Relaxed structures: Fm-3m Pt(111) on Pm-3n W(110)

11 cells of Pt(111) on 2 of W(110), with [2-31] along [1-10]; the film is strained by +1.8% and −4.5% in the plane and +1.8% along its normal. The learned potential PET-MAD placed the film on the substrate, for up to three pairs of terminations. DFT then relaxed up to 6 Å on each side of the interface, with the rest of the substrate held and the rest of the film rigid, and the same atoms of each slab alone.

The interface (Pt66W64), relaxed in r2SCAN+rVV10:
130
Lattice="0 7.1235 0 -10.0741 0 0 0 0 40.32" pbc="T T F"
W -10.065 6.944 6.69
W -5.028 6.944 6.69
W -7.542 6.503 7.369
W -2.505 6.503 7.369
W -10.064 4.253 7.552
W -5.027 4.253 7.552
W -8.809 1.752 8.388
W -6.291 1.754 8.388
W -3.772 1.752 8.388
W -1.254 1.754 8.388
W -7.553 4.447 8.97
W -2.516 4.447 8.97
W -10.069 6.198 9.093
W -5.032 6.198 9.093
W -7.553 7.099 10.039
W -2.516 7.099 10.039
W -10.072 3.551 10.066
W -5.035 3.551 10.066
W -5.039 0.864 10.931
W -0.002 0.864 10.931
W -7.557 2.703 10.91
W -2.52 2.703 10.91
W -8.813 5.332 11.778
W -6.297 5.334 11.78
W -3.776 5.332 11.778
W -1.26 5.334 11.78
W -7.556 0.89 12.684
W -2.519 0.89 12.684
W -5.037 2.671 12.684
W 0 2.671 12.684
W -5.037 0 13.575
W 0 0 13.575
W -7.556 3.562 13.575
W -2.519 3.562 13.575
W -5.037 4.452 14.465
W 0 4.452 14.465
W -7.556 6.233 14.465
W -2.519 6.233 14.465
W -8.814 1.783 15.373
W -6.305 1.782 15.375
W -3.784 1.775 15.364
W -1.266 1.776 15.353
W -2.528 4.431 16.243
W -7.562 4.44 16.275
W -10.072 6.219 16.261
W -5.051 6.229 16.272
W 0 3.555 17.147
W -2.534 7.104 17.134
W -7.56 -0.001 17.173
W -5.054 3.564 17.162
W -5.058 0.94 18.004
W -0.017 0.933 17.958
W -2.538 2.657 18.02
W -7.568 2.676 18.101
W -8.784 5.29 18.934
W -6.308 5.322 18.938
W -3.77 5.298 18.902
W -1.261 5.296 18.859
W -2.572 0.827 19.741
W -0.029 2.66 19.848
W -7.583 0.857 19.867
W -5.087 2.712 19.869
Pt -0.007 7.114 20.43
Pt -5.018 0.05 20.521
W -2.426 3.524 20.66
W -7.551 3.588 20.893
Pt -2.484 5.952 21.395
Pt -9.999 4.67 21.58
Pt -5.129 4.723 21.599
Pt -7.601 6.082 21.624
Pt -1.552 1.436 22.08
Pt -6.479 1.558 22.205
Pt -9.057 1.818 22.156
Pt -4.036 2.313 22.262
Pt -1.997 3.837 23.192
Pt -3.992 7.013 23.273
Pt -7.08 4.018 23.479
Pt -8.958 5.936 24.013
Pt -9.708 3.507 24.346
Pt -4.38 4.616 24.316
Pt -6.348 6.524 24.302
Pt -0.286 0.941 24.376
Pt -1.821 5.986 24.455
Pt -7.864 1.557 24.573
Pt -2.673 1.759 24.632
Pt -5.297 2.097 24.639
Pt -0.149 5.23 26.532
Pt -1.044 2.659 26.641
Pt -2.893 4.571 26.649
Pt -7.498 5.831 26.622
Pt -4.702 6.497 26.586
Pt -8.362 3.304 26.704
Pt -5.679 3.944 26.655
Pt -1.983 0.079 26.758
Pt -9.283 0.664 26.774
Pt -6.556 1.263 26.834
Pt -3.844 1.992 26.877
Pt -7.779 0.315 28.997
Pt -5.032 0.962 28.997
Pt -2.284 1.61 28.997
Pt -9.611 2.257 28.997
Pt -6.864 2.905 28.997
Pt -4.116 3.552 28.997
Pt -1.369 4.2 28.997
Pt -8.695 4.848 28.997
Pt -5.948 5.495 28.997
Pt -3.2 6.143 28.997
Pt -0.453 6.79 28.997
Pt -3.511 0.537 31.287
Pt -0.763 1.185 31.287
Pt -8.09 1.832 31.287
Pt -5.342 2.48 31.287
Pt -2.595 3.127 31.287
Pt -9.921 3.775 31.287
Pt -7.174 4.423 31.287
Pt -4.426 5.07 31.287
Pt -1.679 5.718 31.287
Pt -9.005 6.365 31.287
Pt -6.258 7.013 31.287
Pt -1.995 0.108 33.618
Pt -9.321 0.755 33.618
Pt -6.574 1.403 33.618
Pt -3.826 2.05 33.618
Pt -1.079 2.698 33.618
Pt -8.405 3.345 33.618
Pt -5.658 3.993 33.618
Pt -2.91 4.641 33.618
Pt -0.163 5.288 33.618
Pt -7.49 5.936 33.618
Pt -4.742 6.583 33.618

The strained slab of Fm-3m Pt(111) alone (Pt66), relaxed in r2SCAN+rVV10:
66
Lattice="0 7.1235 0 -10.0741 0 0 0 0 25.6" pbc="T T F"
Pt -7.794 0.267 7.117
Pt -5.046 0.915 7.117
Pt -2.299 1.562 7.117
Pt -9.625 2.21 7.117
Pt -6.878 2.857 7.117
Pt -4.13 3.506 7.117
Pt -1.383 4.152 7.117
Pt -8.71 4.8 7.117
Pt -5.962 5.448 7.117
Pt -3.214 6.096 7.117
Pt -0.467 6.743 7.117
Pt -3.558 0.492 9.42
Pt -0.811 1.14 9.42
Pt -8.137 1.788 9.42
Pt -5.39 2.435 9.42
Pt -2.642 3.083 9.42
Pt -9.969 3.73 9.42
Pt -7.221 4.378 9.42
Pt -4.474 5.025 9.42
Pt -1.727 5.673 9.42
Pt -9.053 6.321 9.42
Pt -6.306 6.968 9.42
Pt -2.052 0.072 11.682
Pt -9.379 0.72 11.682
Pt -6.631 1.367 11.682
Pt -3.884 2.015 11.682
Pt -1.136 2.663 11.682
Pt -8.463 3.31 11.682
Pt -5.715 3.958 11.682
Pt -2.968 4.605 11.682
Pt -0.22 5.253 11.682
Pt -7.547 5.901 11.682
Pt -4.799 6.548 11.682
Pt -7.867 0.31 13.944
Pt -5.119 0.958 13.944
Pt -2.372 1.605 13.944
Pt -9.698 2.253 13.944
Pt -6.951 2.901 13.944
Pt -4.203 3.548 13.944
Pt -1.456 4.196 13.944
Pt -8.782 4.843 13.944
Pt -6.035 5.491 13.944
Pt -3.287 6.139 13.944
Pt -0.54 6.786 13.944
Pt -3.598 0.533 16.234
Pt -0.85 1.18 16.234
Pt -8.177 1.828 16.234
Pt -5.429 2.476 16.234
Pt -2.682 3.123 16.234
Pt -10.008 3.771 16.234
Pt -7.261 4.418 16.234
Pt -4.514 5.066 16.234
Pt -1.766 5.713 16.234
Pt -9.093 6.361 16.234
Pt -6.345 7.009 16.234
Pt -2.082 0.103 18.565
Pt -9.409 0.751 18.565
Pt -6.661 1.399 18.565
Pt -3.913 2.046 18.565
Pt -1.166 2.694 18.565
Pt -8.493 3.341 18.565
Pt -5.745 3.989 18.565
Pt -2.998 4.637 18.565
Pt -0.25 5.284 18.565
Pt -7.577 5.932 18.565
Pt -4.829 6.579 18.565

The interface (Pt66W64), relaxed in r2SCAN+rVV10:
130
Lattice="0 7.1235 0 -10.0741 0 0 0 0 40.32" pbc="T T F"
W -8.806 1.779 6.915
W -6.287 1.777 6.915
W -3.769 1.779 6.915
W -1.25 1.777 6.915
W -7.557 4.515 7.602
W -2.52 4.515 7.602
W -10.07 6.162 7.604
W -5.033 6.162 7.604
W -5.037 3.604 8.388
W 0 3.604 8.388
W -7.551 7.077 8.386
W -2.514 7.077 8.386
W -5.037 0.848 9.374
W 0 0.848 9.374
W -7.555 2.713 9.375
W -2.518 2.713 9.375
W -8.815 5.341 10.245
W -6.296 5.343 10.248
W -3.778 5.341 10.245
W -1.259 5.343 10.248
W -7.556 0.884 11.124
W -2.519 0.884 11.124
W -5.038 2.677 11.124
W -0.001 2.677 11.124
W -5.037 0 12.022
W 0 0 12.022
W -7.556 3.562 12.022
W -2.519 3.562 12.022
W -5.037 4.452 12.912
W 0 4.452 12.912
W -7.556 6.233 12.912
W -2.519 6.233 12.912
W -8.815 1.781 13.803
W -6.296 1.781 13.803
W -3.778 1.781 13.803
W -1.259 1.781 13.803
W -7.556 4.452 14.693
W -2.519 4.452 14.693
W -5.037 6.233 14.693
W 0 6.233 14.693
W -7.558 0.011 15.588
W -2.508 0.004 15.578
W -10.069 3.549 15.6
W -5.039 3.561 15.558
W -5.029 0.878 16.49
W -7.555 2.712 16.539
W -2.51 2.689 16.526
W -10.068 0.846 16.554
W -3.769 5.338 17.316
W -6.29 5.366 17.329
W -8.805 5.339 17.395
W -1.252 5.317 17.374
W -2.472 0.833 18.236
W -7.568 0.88 18.237
W -5.046 2.733 18.18
W -0.004 2.688 18.264
W -4.992 0.217 19.237
W -2.537 3.328 19.342
W -7.56 3.438 19.388
W -10.034 0.103 19.464
W -5.048 4.776 19.806
W -2.556 5.895 19.812
W -0.023 4.658 19.93
W -7.48 5.998 19.861
Pt -5.127 2.362 20.932
Pt -7.654 1.341 21.023
Pt -2.939 1.006 21.074
Pt -5.579 6.838 21.723
Pt -0.231 1.131 21.801
Pt -1.687 3.273 21.778
Pt -6.608 4.295 21.946
Pt -9.1 3.454 21.971
Pt -3.799 4.848 22.034
Pt -1.302 5.85 22.053
Pt -8.703 6.147 22.066
Pt -3.236 1.992 23.746
Pt -5.933 1.398 23.796
Pt -4.107 6.586 24.104
Pt -8.647 0.764 24.154
Pt -0.447 2.652 24.245
Pt -5.028 3.908 24.237
Pt -6.849 5.932 24.174
Pt -1.399 0.153 24.255
Pt -7.711 3.304 24.278
Pt -2.294 4.581 24.285
Pt -9.649 5.221 24.352
Pt -4.395 0.999 26.341
Pt -7.102 0.361 26.424
Pt -1.693 1.639 26.478
Pt -8.969 2.281 26.502
Pt -6.215 2.897 26.487
Pt -3.502 3.538 26.468
Pt -8.028 4.891 26.527
Pt -5.297 5.526 26.48
Pt -2.597 6.168 26.5
Pt -9.893 6.84 26.518
Pt -0.752 4.214 26.554
Pt -2.872 0.571 28.76
Pt -0.125 1.219 28.76
Pt -7.452 1.866 28.76
Pt -4.704 2.514 28.76
Pt -1.957 3.162 28.76
Pt -9.283 3.809 28.76
Pt -6.536 4.457 28.76
Pt -3.788 5.104 28.76
Pt -1.041 5.752 28.76
Pt -8.367 6.399 28.76
Pt -5.62 7.047 28.76
Pt -1.351 0.146 31.05
Pt -8.678 0.794 31.05
Pt -5.93 1.441 31.05
Pt -3.183 2.089 31.05
Pt -0.435 2.736 31.05
Pt -7.762 3.384 31.05
Pt -5.014 4.032 31.05
Pt -2.267 4.679 31.05
Pt -9.594 5.327 31.05
Pt -6.846 5.974 31.05
Pt -4.099 6.622 31.05
Pt -7.162 0.364 33.382
Pt -4.414 1.012 33.382
Pt -1.667 1.659 33.382
Pt -8.993 2.307 33.382
Pt -6.246 2.955 33.382
Pt -3.499 3.602 33.382
Pt -0.751 4.25 33.382
Pt -8.078 4.897 33.382
Pt -5.33 5.545 33.382
Pt -2.583 6.193 33.382
Pt -9.909 6.84 33.382
